Relaxed structures from a DFT study of Ni substituting for Si at the coincidence interface of Pnma NiSi(010) with Ta-terminated WC-type TaN(0001)

They can include metastable forms and reference structures, such as a clean host or a free molecule. Learned potentials proposed many of the starting structures, and made any amorphous part.

A slab (N57Ni73Si71Ta76), relaxed in r2SCAN with the first 58 atoms held:
277
Lattice="5.1101 5.5699 0 -15.3303 11.1397 0 0 0 34.4" pbc="T T F"
N -0.074 0.085 13.691
N -1.903 2.437 13.698
N 1.021 2.714 13.693
N -3.801 4.75 13.738
N -0.84 5.051 13.725
N 2.139 5.364 13.677
N 0.242 7.666 13.691
N -10.554 9.184 13.733
N -7.588 9.476 13.725
N -4.634 9.766 13.745
N -12.416 11.509 13.699
N -9.488 11.824 13.68
N -6.497 12.125 13.7
N -11.359 14.149 13.678
N -8.415 14.457 13.674
N -8.675 6.841 13.757
N -5.695 7.109 13.754
N -2.747 7.384 13.77
N -1.7 10.045 13.775
Ta 0.819 4.392 15.137
Ta 1.862 7.042 15.098
Ta -7.904 11.197 15.1
Ta -12.706 13.131 15.128
Ta -9.766 13.466 15.105
Ta -6.839 13.784 15.136
Ta -0.34 1.745 15.156
Ta -2.147 4.115 15.248
Ta 3.726 4.629 15.182
Ta -7.13 6.185 15.24
Ta -4.139 6.348 15.224
Ta -1.116 6.737 15.195
Ta -8.928 8.512 15.241
Ta -5.986 8.781 15.188
Ta -3.072 9.076 15.245
Ta -0.087 9.301 15.15
Ta -13.846 10.562 15.159
Ta -10.824 10.837 15.226
Ta -4.951 11.445 15.183
Si 2.403 5.701 17.246
Ni -6.505 12.171 17.19
Ni 1.123 1.718 17.268
Si -0.159 3.743 17.339
Ni 0.737 7.537 17.307
Si -10.601 8.76 17.346
Si -7.922 10.109 17.319
Si -12.514 11.301 17.301
Si -9.82 14.911 17.269
Ni -1.857 2.303 17.388
Si -2.525 5.937 17.367
Si -5.017 9.732 17.426
Si -2.6 10.581 17.409
Ni -8.991 12.522 17.361
Ni -11.563 13.456 17.361
Si -5.064 4.278 17.529
Ni -9.11 6.964 17.486
Ni -4.237 7.472 17.526
Ni -6.747 7.99 17.485
Ni -1.676 8.162 17.463
Ta -0.317 1.745 6.504
Ta -5.16 3.797 6.535
Ta -2.203 4.093 6.522
Ta 0.757 4.385 6.508
Ta 3.72 4.674 6.5
Ta -7.036 6.136 6.544
Ta -4.082 6.434 6.542
Ta -1.127 6.73 6.529
Ta 1.832 7.024 6.513
Ta -8.913 8.476 6.529
Ta -5.958 8.771 6.54
Ta -3.004 9.069 6.544
Ta -13.758 10.533 6.501
Ta -10.797 10.822 6.509
Ta -7.837 11.114 6.519
Ta -4.88 11.408 6.535
Ta -12.685 13.173 6.5
Ta -9.722 13.462 6.502
Ta -6.761 13.753 6.514
N -0.049 0.083 7.969
N -1.935 2.432 7.981
N 1.026 2.723 7.971
N -3.819 4.775 8.005
N -0.861 5.069 7.99
N 2.1 5.362 7.974
N -8.652 6.82 8.007
N -5.698 7.114 8.014
N -2.743 7.412 8.011
N 0.214 7.707 7.996
N -10.532 9.165 7.986
N -7.575 9.456 7.999
N -4.619 9.752 8.011
N -1.666 10.049 8.014
N -12.418 11.513 7.971
N -9.458 11.803 7.977
N -6.498 12.096 7.99
N -11.344 14.153 7.967
N -8.382 14.444 7.972
Ta -0.329 1.746 9.38
Ta -5.173 3.797 9.415
Ta -2.214 4.091 9.402
Ta 0.746 4.385 9.385
Ta 3.705 4.677 9.376
Ta -7.054 6.139 9.427
Ta -4.097 6.434 9.424
Ta -1.139 6.729 9.409
Ta 1.821 7.023 9.388
Ta -8.934 8.484 9.41
Ta -5.976 8.777 9.421
Ta -3.021 9.071 9.427
Ta -13.776 10.539 9.378
Ta -10.817 10.83 9.388
Ta -7.858 11.123 9.395
Ta -4.899 11.416 9.414
Ta -12.701 13.177 9.376
Ta -9.742 13.469 9.376
Ta -6.782 13.762 9.39
N -0.055 0.083 10.825
N -1.933 2.433 10.835
N 1.021 2.723 10.825
N 2.099 5.359 10.825
N -10.544 9.173 10.845
N -12.426 11.514 10.828
N -9.472 11.806 10.831
N -6.507 12.104 10.843
N -11.352 14.155 10.82
N -8.393 14.45 10.824
N -3.821 4.771 10.867
N -0.863 5.066 10.851
N -8.66 6.827 10.871
N -5.705 7.114 10.878
N -2.748 7.409 10.877
N 0.211 7.704 10.851
N -7.586 9.46 10.856
N -4.627 9.754 10.873
N -1.673 10.048 10.881
Ta -0.326 1.747 12.269
Ta -5.168 3.787 12.303
Ta -2.205 4.087 12.304
Ta 0.755 4.381 12.273
Ta 3.706 4.676 12.267
Ta -7.055 6.138 12.331
Ta -4.094 6.426 12.326
Ta -1.135 6.72 12.303
Ta 1.833 7.02 12.264
Ta -8.935 8.492 12.311
Ta -5.978 8.777 12.313
Ta -3.019 9.065 12.332
Ta -13.778 10.54 12.27
Ta -10.822 10.831 12.289
Ta -7.862 11.127 12.272
Ta -4.901 11.421 12.305
Ta -12.703 13.176 12.261
Ta -9.748 13.473 12.254
Ta -6.784 13.772 12.279
Si -0.545 1.047 18.8
Ni 3.727 4.469 18.807
Si 2.02 2.969 18.879
Ni -14.125 10.649 18.914
Si -7.943 13.866 18.873
Si -3.301 3.03 19.009
Ni -1.587 4.531 19.003
Ni 0.968 5.106 18.955
Si -0.665 6.729 18.988
Ni -11.553 10.012 19.029
Si -10.636 12.145 18.977
Ni -4.057 5.283 19.209
Si -5.77 6.778 19.163
Si -8.231 8.356 19.191
Si -3.162 8.541 19.217
Ni -6.533 10.015 19.182
Si -5.616 12.204 19.243
Ni -1.455 10.088 19.286
Ni -8.998 10.614 19.265
Ni -3.975 10.699 19.325
Ni 1.03 1.647 20.543
Ni -1.581 2.32 20.509
Si 2.677 5.696 20.509
Ni -11.702 13.499 20.535
Si -10.006 14.992 20.55
Si 0.102 3.819 20.593
Si -12.574 11.304 20.62
Ni 0.981 7.244 20.675
Ni -9.128 12.817 20.687
Si -4.961 3.882 20.84
Si -2.411 5.783 20.767
Ni -1.545 7.945 20.812
Si -10.067 9.391 20.786
Ni -6.626 13.481 20.823
Si -7.486 5.758 20.936
Ni -9.188 7.231 20.939
Ni -4.11 7.271 20.887
Ni -6.645 7.931 20.949
Si -4.989 9.453 20.921
Si -7.448 11.28 20.853
Si -0.602 1.059 22.186
Si 1.988 2.922 22.192
Ni 3.667 4.445 22.188
Ni -14.222 10.719 22.246
Si -3.11 2.915 22.323
Ni -1.444 4.436 22.312
Ni 1.1 5.105 22.252
Si -10.801 12.247 22.279
Si -0.563 6.634 22.397
Ni -11.678 10.055 22.386
Ni -9.118 10.727 22.398
Si -8.262 14.124 22.361
Ni -3.983 5.128 22.484
Si -3.112 8.53 22.525
Si -5.693 12.226 22.544
Si -5.669 6.643 22.583
Si -8.225 8.549 22.566
Ni -6.541 10.046 22.605
Ni -1.422 10.03 22.563
Ni -3.991 10.707 22.591
Ni 0.993 1.662 23.86
Ni -1.503 2.284 23.918
Si 0.148 3.829 23.929
Si 2.701 5.652 23.902
Ni -11.793 13.516 23.883
Ni 1.065 7.201 23.995
Si -12.651 11.326 24.014
Ni -9.242 12.88 24.003
Si -10.087 15.066 23.96
Si -2.351 5.72 24.067
Ni -1.465 7.912 24.122
Si -10.125 9.502 24.088
Ni -6.686 13.557 24.119
Si -4.88 3.846 24.186
Ni -4.028 7.227 24.185
Ni -9.19 7.267 24.185
Si -7.585 11.367 24.159
Si -7.488 5.709 24.288
Ni -6.615 7.894 24.265
Si -4.932 9.42 24.27
Ni 3.58 4.369 25.495
Si -0.62 0.938 25.563
Si -2.914 2.814 25.627
Si 1.869 2.827 25.626
Ni -1.347 4.469 25.613
Ni 1.123 5.049 25.575
Ni -14.187 10.722 25.647
Si -10.845 12.446 25.642
Ni -9.206 10.818 25.706
Si -5.731 12.228 25.739
Si -8.33 14.152 25.741
Si -0.44 6.617 25.758
Si -3.018 8.55 25.794
Si -8.333 8.696 25.775
Ni -6.584 10.078 25.754
Ni -11.718 10.169 25.758
Ni -3.874 5.034 25.894
Si -5.572 6.561 25.897
Ni -1.292 9.995 25.929
Ni -4.021 10.744 25.907
Ni 0.779 1.575 27.235
Ni 1.404 7.027 27.23
Ni -6.712 7.981 27.157
Ni -6.7 13.575 27.203
Ni -3.97 7.269 27.318
Ni -9.3 7.411 27.292
Ni -11.939 13.714 27.316
Si 0.025 3.705 27.384
Ni -1.376 7.797 27.361
Si -12.694 11.497 27.401
Si -4.713 3.537 27.486
Si 2.354 4.793 27.524
Si -2.243 5.771 27.453
Si -7.536 5.993 27.489
Si -10.137 9.505 27.465
Si -5.067 9.321 27.621
Si -8.146 11.835 27.611
Ni -2.395 3.57 27.722
Ni -10.417 11.705 27.737
Si -9.718 13.964 27.737
Ni -10.7 16.056 27.673
Ni -6.002 11.311 27.804
Si -1.455 1.457 27.909
Ni -2.918 9.509 27.878

A slab (N57Ni73Si71Ta76), relaxed in r2SCAN with the first 58 atoms held:
277
Lattice="5.1101 5.5699 0 -15.3303 11.1397 0 0 0 34.4" pbc="T T F"
N -0.074 0.085 13.691
N -1.903 2.437 13.698
N 1.021 2.714 13.693
N -3.801 4.75 13.738
N -0.84 5.051 13.725
N 2.139 5.364 13.677
N 0.242 7.666 13.691
N -10.554 9.184 13.733
N -7.588 9.476 13.725
N -4.634 9.766 13.745
N -12.416 11.509 13.699
N -9.488 11.824 13.68
N -6.497 12.125 13.7
N -11.359 14.149 13.678
N -8.415 14.457 13.674
N -8.675 6.841 13.757
N -5.695 7.109 13.754
N -2.747 7.384 13.77
N -1.7 10.045 13.775
Ta 0.819 4.392 15.137
Ta 1.862 7.042 15.098
Ta -7.904 11.197 15.1
Ta -12.706 13.131 15.128
Ta -9.766 13.466 15.105
Ta -6.839 13.784 15.136
Ta -0.34 1.745 15.156
Ta -2.147 4.115 15.248
Ta 3.726 4.629 15.182
Ta -7.13 6.185 15.24
Ta -4.139 6.348 15.224
Ta -1.116 6.737 15.195
Ta -8.928 8.512 15.241
Ta -5.986 8.781 15.188
Ta -3.072 9.076 15.245
Ta -0.087 9.301 15.15
Ta -13.846 10.562 15.159
Ta -10.824 10.837 15.226
Ta -4.951 11.445 15.183
Si 2.403 5.701 17.246
Ni -6.505 12.171 17.19
Ni 1.123 1.718 17.268
Si -0.159 3.743 17.339
Ni 0.737 7.537 17.307
Si -10.601 8.76 17.346
Si -7.922 10.109 17.319
Si -12.514 11.301 17.301
Si -9.82 14.911 17.269
Ni -1.857 2.303 17.388
Si -2.525 5.937 17.367
Si -5.017 9.732 17.426
Si -2.6 10.581 17.409
Ni -8.991 12.522 17.361
Ni -11.563 13.456 17.361
Si -5.064 4.278 17.529
Ni -9.11 6.964 17.486
Ni -4.237 7.472 17.526
Ni -6.747 7.99 17.485
Ni -1.676 8.162 17.463
Ta -0.317 1.745 6.504
Ta -5.16 3.797 6.535
Ta -2.203 4.093 6.522
Ta 0.757 4.385 6.508
Ta 3.72 4.674 6.5
Ta -7.036 6.135 6.544
Ta -4.082 6.434 6.542
Ta -1.127 6.73 6.529
Ta 1.832 7.024 6.513
Ta -8.913 8.476 6.529
Ta -5.958 8.771 6.54
Ta -3.004 9.069 6.544
Ta -13.758 10.533 6.501
Ta -10.797 10.822 6.509
Ta -7.837 11.113 6.519
Ta -4.88 11.408 6.535
Ta -12.685 13.173 6.5
Ta -9.722 13.462 6.502
Ta -6.761 13.753 6.514
N -0.048 0.083 7.969
N -1.935 2.432 7.981
N 1.026 2.723 7.971
N -3.819 4.775 8.005
N -0.861 5.069 7.99
N 2.1 5.362 7.974
N -8.652 6.82 8.007
N -5.698 7.114 8.014
N -2.743 7.412 8.011
N 0.214 7.707 7.996
N -10.532 9.165 7.986
N -7.575 9.456 7.999
N -4.619 9.752 8.011
N -1.666 10.049 8.014
N -12.418 11.513 7.971
N -9.458 11.803 7.977
N -6.498 12.096 7.99
N -11.344 14.153 7.967
N -8.382 14.444 7.972
Ta -0.329 1.746 9.38
Ta -5.173 3.797 9.415
Ta -2.214 4.091 9.402
Ta 0.746 4.385 9.385
Ta 3.705 4.677 9.376
Ta -7.054 6.139 9.427
Ta -4.097 6.434 9.424
Ta -1.139 6.729 9.409
Ta 1.821 7.023 9.388
Ta -8.934 8.484 9.41
Ta -5.976 8.777 9.42
Ta -3.021 9.071 9.427
Ta -13.776 10.539 9.378
Ta -10.817 10.83 9.388
Ta -7.858 11.123 9.395
Ta -4.899 11.416 9.414
Ta -12.701 13.177 9.376
Ta -9.742 13.469 9.376
Ta -6.782 13.762 9.39
N -0.055 0.083 10.825
N -1.933 2.433 10.835
N 1.022 2.723 10.825
N 2.1 5.359 10.825
N -10.544 9.173 10.845
N -12.426 11.514 10.828
N -9.472 11.806 10.831
N -6.507 12.104 10.843
N -11.352 14.155 10.82
N -8.393 14.45 10.824
N -3.821 4.771 10.867
N -0.863 5.066 10.851
N -8.66 6.827 10.871
N -5.705 7.114 10.878
N -2.748 7.409 10.877
N 0.211 7.704 10.851
N -7.586 9.46 10.856
N -4.627 9.754 10.873
N -1.673 10.047 10.881
Ta -0.326 1.747 12.269
Ta -5.168 3.787 12.303
Ta -2.205 4.087 12.304
Ta 0.755 4.381 12.273
Ta 3.706 4.676 12.267
Ta -7.055 6.138 12.331
Ta -4.093 6.426 12.326
Ta -1.135 6.72 12.303
Ta 1.833 7.02 12.264
Ta -8.935 8.492 12.311
Ta -5.978 8.777 12.313
Ta -3.019 9.065 12.332
Ta -13.778 10.54 12.27
Ta -10.822 10.831 12.289
Ta -7.861 11.127 12.272
Ta -4.901 11.421 12.306
Ta -12.703 13.176 12.261
Ta -9.748 13.473 12.253
Ta -6.784 13.772 12.279
Si -0.549 1.059 18.811
Ni 3.726 4.477 18.806
Si 2.017 2.978 18.876
Ni -14.129 10.661 18.907
Si -7.914 13.858 18.851
Si -3.301 3.023 19.017
Ni -1.59 4.532 19.009
Ni 0.964 5.112 18.957
Si -0.672 6.733 18.998
Ni -11.551 10.016 19.028
Si -10.635 12.148 18.972
Ni -4.057 5.272 19.217
Si -5.768 6.768 19.16
Si -8.231 8.351 19.186
Si -3.155 8.521 19.228
Ni -6.53 9.998 19.182
Si -5.61 12.184 19.237
Ni -1.454 10.075 19.289
Ni -8.996 10.614 19.257
Ni -3.969 10.682 19.324
Ni 1.03 1.664 20.547
Ni -1.582 2.329 20.532
Si 2.675 5.703 20.516
Ni -11.7 13.513 20.527
Si -10.008 15.005 20.542
Si 0.098 3.835 20.609
Si -12.573 11.326 20.601
Ni 0.977 7.243 20.685
Ni -9.119 12.825 20.663
Si -2.416 5.763 20.791
Ni -1.549 7.932 20.838
Si -10.051 9.377 20.769
Si -7.446 11.276 20.835
Ni -6.616 13.472 20.812
Si -4.97 3.876 20.855
Si -7.484 5.738 20.942
Ni -9.182 7.214 20.928
Ni -4.114 7.256 20.902
Ni -6.646 7.913 20.943
Si -4.983 9.434 20.919
Si -0.593 1.073 22.199
Si 1.999 2.936 22.2
Ni 3.67 4.461 22.197
Ni -14.211 10.739 22.23
Ni 1.106 5.111 22.269
Ni -11.661 10.066 22.34
Si -10.78 12.267 22.262
Si -8.252 14.143 22.323
Si -3.131 2.907 22.35
Ni -1.448 4.43 22.356
Si -0.564 6.624 22.422
Ni -9.109 10.725 22.373
Ni -4.003 5.114 22.509
Si -3.124 8.511 22.549
Si -5.689 12.195 22.516
Si -5.686 6.637 22.601
Si -8.227 8.532 22.558
Ni -6.545 10.025 22.582
Ni -1.435 10.019 22.586
Ni -3.996 10.688 22.601
Ni 1.034 1.683 23.875
Ni -1.506 2.296 23.918
Si 2.7 5.641 23.944
Si -12.592 11.373 23.946
Ni -11.76 13.546 23.902
Si -10.072 15.081 23.92
Si 0.179 3.828 23.959
Ni 1.06 7.173 24.041
Si -10.109 9.489 24.046
Ni -9.222 12.889 23.963
Si -2.387 5.706 24.093
Ni -1.482 7.888 24.145
Si -7.574 11.358 24.133
Ni -6.675 13.547 24.053
Si -4.89 3.813 24.216
Ni -4.058 7.22 24.213
Ni -9.217 7.258 24.176
Si -7.516 5.702 24.304
Ni -6.645 7.896 24.287
Si -4.98 9.428 24.288
Ni -14.164 10.762 25.538
Si -0.56 1.048 25.55
Ni -1.382 4.407 25.6
Ni 3.676 4.434 25.564
Si -8.278 14.2 25.624
Si -2.896 2.698 25.719
Si 2 2.815 25.702
Ni 1.105 4.945 25.694
Ni -11.695 10.176 25.659
Ni -9.199 10.797 25.677
Si -10.734 12.472 25.652
Si -0.47 6.545 25.762
Si -3.056 8.566 25.791
Si -8.378 8.691 25.766
Ni -6.65 10.118 25.827
Si -5.792 12.291 25.775
Ni -3.912 5.016 25.905
Si -5.62 6.539 25.913
Ni -1.325 9.986 25.945
Ni -4.075 10.765 25.904
Ni -6.775 7.964 27.15
Ni 1.006 1.459 27.265
Si -0.138 3.419 27.346
Ni 1.229 6.984 27.265
Ni -3.998 7.255 27.295
Ni -9.363 7.483 27.312
Ni -1.424 7.784 27.329
Ni -6.853 13.627 27.291
Ni -11.646 13.788 27.314
Si -2.272 5.757 27.432
Si -12.408 11.527 27.369
Si -4.763 3.518 27.488
Si -7.644 6.005 27.538
Si -10.248 9.563 27.503
Si -7.962 11.592 27.525
Ni -1.426 1.37 27.587
Si 2.467 4.958 27.565
Si -5.104 9.278 27.578
Si -10.365 16.063 27.564
Ni -2.495 3.596 27.721
Ni -10.194 11.778 27.819
Si -9.267 13.855 27.835
Ni -2.968 9.506 27.885
Ni -5.827 11.32 27.859

A slab (N57Ni73Si71Ta76), relaxed in r2SCAN with the first 58 atoms held:
277
Lattice="5.1101 5.5699 0 -15.3303 11.1397 0 0 0 34.4" pbc="T T F"
N -0.074 0.085 13.691
N -1.903 2.437 13.698
N 1.021 2.714 13.693
N -3.801 4.75 13.738
N -0.84 5.051 13.725
N 2.139 5.364 13.677
N 0.242 7.666 13.691
N -10.554 9.184 13.733
N -7.588 9.476 13.725
N -4.634 9.766 13.745
N -12.416 11.509 13.699
N -9.488 11.824 13.68
N -6.497 12.125 13.7
N -11.359 14.149 13.678
N -8.415 14.457 13.674
N -8.675 6.841 13.757
N -5.695 7.109 13.754
N -2.747 7.384 13.77
N -1.7 10.045 13.775
Ta 0.819 4.392 15.137
Ta 1.862 7.042 15.098
Ta -7.904 11.197 15.1
Ta -12.706 13.131 15.128
Ta -9.766 13.466 15.105
Ta -6.839 13.784 15.136
Ta -0.34 1.745 15.156
Ta -2.147 4.115 15.248
Ta 3.726 4.629 15.182
Ta -7.13 6.185 15.24
Ta -4.139 6.348 15.224
Ta -1.116 6.737 15.195
Ta -8.928 8.512 15.241
Ta -5.986 8.781 15.188
Ta -3.072 9.076 15.245
Ta -0.087 9.301 15.15
Ta -13.846 10.562 15.159
Ta -10.824 10.837 15.226
Ta -4.951 11.445 15.183
Si 2.403 5.701 17.246
Ni -6.505 12.171 17.19
Ni 1.123 1.718 17.268
Si -0.159 3.743 17.339
Ni 0.737 7.537 17.307
Si -10.601 8.76 17.346
Si -7.922 10.109 17.319
Si -12.514 11.301 17.301
Si -9.82 14.911 17.269
Ni -1.857 2.303 17.388
Si -2.525 5.937 17.367
Si -5.017 9.732 17.426
Si -2.6 10.581 17.409
Ni -8.991 12.522 17.361
Ni -11.563 13.456 17.361
Si -5.064 4.278 17.529
Ni -9.11 6.964 17.486
Ni -4.237 7.472 17.526
Ni -6.747 7.99 17.485
Ni -1.676 8.162 17.463
Ta -0.317 1.745 6.504
Ta -5.16 3.797 6.535
Ta -2.203 4.093 6.522
Ta 0.757 4.385 6.508
Ta 3.72 4.674 6.5
Ta -7.036 6.136 6.544
Ta -4.082 6.434 6.542
Ta -1.127 6.73 6.529
Ta 1.832 7.024 6.513
Ta -8.913 8.476 6.529
Ta -5.958 8.771 6.54
Ta -3.004 9.069 6.544
Ta -13.758 10.533 6.501
Ta -10.797 10.822 6.509
Ta -7.837 11.113 6.519
Ta -4.88 11.408 6.535
Ta -12.685 13.173 6.5
Ta -9.722 13.462 6.502
Ta -6.761 13.753 6.514
N -0.048 0.083 7.969
N -1.935 2.432 7.981
N 1.026 2.723 7.971
N -3.819 4.775 8.005
N -0.861 5.069 7.99
N 2.1 5.362 7.974
N -8.652 6.82 8.007
N -5.698 7.114 8.014
N -2.743 7.412 8.011
N 0.214 7.707 7.996
N -10.532 9.165 7.986
N -7.575 9.456 7.999
N -4.619 9.752 8.011
N -1.666 10.049 8.014
N -12.418 11.513 7.971
N -9.458 11.803 7.977
N -6.498 12.096 7.99
N -11.344 14.153 7.967
N -8.382 14.444 7.972
Ta -0.329 1.746 9.38
Ta -5.173 3.797 9.415
Ta -2.214 4.091 9.402
Ta 0.746 4.385 9.385
Ta 3.705 4.677 9.376
Ta -7.054 6.139 9.427
Ta -4.097 6.434 9.424
Ta -1.139 6.729 9.409
Ta 1.821 7.023 9.388
Ta -8.934 8.484 9.41
Ta -5.976 8.777 9.421
Ta -3.021 9.071 9.427
Ta -13.776 10.539 9.378
Ta -10.817 10.83 9.388
Ta -7.858 11.123 9.395
Ta -4.899 11.416 9.414
Ta -12.701 13.177 9.376
Ta -9.742 13.469 9.376
Ta -6.782 13.762 9.39
N -0.055 0.083 10.825
N -1.933 2.433 10.835
N 1.021 2.723 10.825
N 2.099 5.359 10.825
N -10.544 9.173 10.845
N -12.426 11.514 10.828
N -9.472 11.806 10.831
N -6.507 12.104 10.843
N -11.352 14.155 10.82
N -8.392 14.45 10.824
N -3.821 4.771 10.867
N -0.863 5.066 10.851
N -8.66 6.827 10.871
N -5.705 7.114 10.878
N -2.748 7.409 10.877
N 0.211 7.704 10.851
N -7.586 9.46 10.856
N -4.627 9.754 10.873
N -1.673 10.047 10.881
Ta -0.326 1.747 12.269
Ta -5.168 3.787 12.303
Ta -2.205 4.087 12.304
Ta 0.755 4.381 12.273
Ta 3.706 4.676 12.266
Ta -7.055 6.138 12.331
Ta -4.094 6.426 12.326
Ta -1.135 6.72 12.303
Ta 1.833 7.02 12.264
Ta -8.935 8.492 12.311
Ta -5.978 8.777 12.313
Ta -3.019 9.066 12.332
Ta -13.778 10.54 12.27
Ta -10.822 10.831 12.289
Ta -7.861 11.127 12.272
Ta -4.901 11.421 12.305
Ta -12.703 13.176 12.261
Ta -9.748 13.473 12.253
Ta -6.784 13.772 12.279
Si -0.541 1.049 18.798
Ni 3.731 4.472 18.797
Si 2.019 2.981 18.872
Ni 0.961 5.114 18.947
Ni -14.12 10.657 18.905
Si -7.917 13.858 18.857
Si -3.306 3.032 19.009
Ni -1.59 4.535 19.002
Si -0.674 6.731 18.993
Ni -11.546 10.014 19.026
Si -10.63 12.144 18.969
Ni -4.06 5.28 19.215
Si -5.772 6.774 19.166
Si -8.235 8.351 19.192
Si -3.164 8.527 19.225
Ni -6.533 10.002 19.184
Si -5.616 12.191 19.242
Ni -1.461 10.081 19.289
Ni -8.998 10.609 19.259
Ni -3.977 10.686 19.328
Ni 1.04 1.659 20.535
Ni -1.577 2.331 20.491
Si 2.667 5.702 20.5
Ni -11.692 13.508 20.517
Si -9.995 14.992 20.53
Si 0.107 3.837 20.602
Si -12.56 11.32 20.604
Ni 0.974 7.244 20.673
Ni -9.12 12.818 20.674
Si -4.975 3.879 20.847
Si -2.412 5.76 20.788
Ni -1.553 7.933 20.826
Si -10.062 9.389 20.786
Si -7.453 11.274 20.847
Ni -6.623 13.475 20.814
Si -7.495 5.745 20.943
Ni -9.193 7.223 20.942
Ni -4.114 7.258 20.902
Si -4.994 9.44 20.927
Ni -6.654 7.92 20.952
Si -0.601 1.06 22.147
Si 2.007 2.935 22.18
Ni 3.676 4.464 22.161
Ni -14.204 10.718 22.199
Si -3.111 2.922 22.303
Ni -1.422 4.424 22.349
Ni 1.114 5.1 22.275
Si -10.777 12.284 22.279
Si -8.249 14.14 22.345
Si -0.57 6.61 22.4
Ni -11.667 10.078 22.362
Ni -9.122 10.734 22.403
Ni -3.997 5.117 22.495
Si -3.124 8.512 22.543
Si -5.708 12.217 22.538
Si -5.688 6.634 22.595
Si -8.238 8.539 22.573
Ni -6.558 10.039 22.603
Ni -1.44 10.016 22.578
Ni -4.008 10.692 22.602
Ni 0.988 1.618 23.748
Ni -11.77 13.583 23.846
Ni -1.506 2.302 23.875
Si 2.759 5.632 23.925
Si -10.09 15.118 23.913
Si 0.266 3.735 23.978
Ni 1.078 7.168 23.954
Si -12.568 11.42 23.985
Ni -9.226 12.942 24.021
Si -2.361 5.683 24.087
Ni -1.473 7.873 24.14
Si -10.161 9.5 24.072
Si -7.596 11.381 24.149
Ni -6.7 13.563 24.112
Si -4.892 3.806 24.175
Ni -4.046 7.2 24.196
Ni -9.227 7.251 24.182
Si -7.52 5.697 24.297
Ni -6.648 7.886 24.285
Si -4.972 9.407 24.276
Si -0.542 1.129 25.506
Ni 1.194 5.01 25.524
Ni -14.163 10.85 25.52
Si -2.956 2.766 25.597
Ni -1.33 4.373 25.591
Ni 3.72 4.486 25.611
Ni -9.23 10.809 25.644
Si -10.829 12.576 25.645
Si -0.415 6.52 25.724
Si -8.303 14.278 25.719
Si -3.046 8.541 25.776
Si -8.391 8.686 25.757
Ni -6.653 10.094 25.798
Ni -11.709 10.26 25.822
Si -5.79 12.254 25.779
Ni -3.892 4.989 25.88
Si -5.6 6.519 25.891
Ni -1.311 9.963 25.921
Ni -4.068 10.731 25.9
Ni 1.886 2.555 25.959
Ni -6.763 7.942 27.123
Ni 1.349 6.961 27.227
Si 0.071 3.488 27.26
Ni -3.967 7.209 27.275
Ni -9.334 7.393 27.284
Ni -1.396 7.747 27.288
Si -12.644 11.896 27.26
Ni -6.868 13.546 27.319
Si -2.229 5.711 27.407
Ni 0.49 1.186 27.5
Si -4.739 3.482 27.456
Si 2.256 4.539 27.508
Si -7.582 5.955 27.491
Si -10.2 9.448 27.451
Si -8.006 11.448 27.534
Ni -11.431 13.904 27.459
Si -10.139 15.731 27.495
Si -5.078 9.235 27.552
Ni -2.446 3.515 27.681
Ni -10.326 11.662 27.708
Si -1.655 1.356 27.929
Ni -2.943 9.465 27.873
Ni -5.852 11.257 27.855
Si -9.141 13.602 28.009
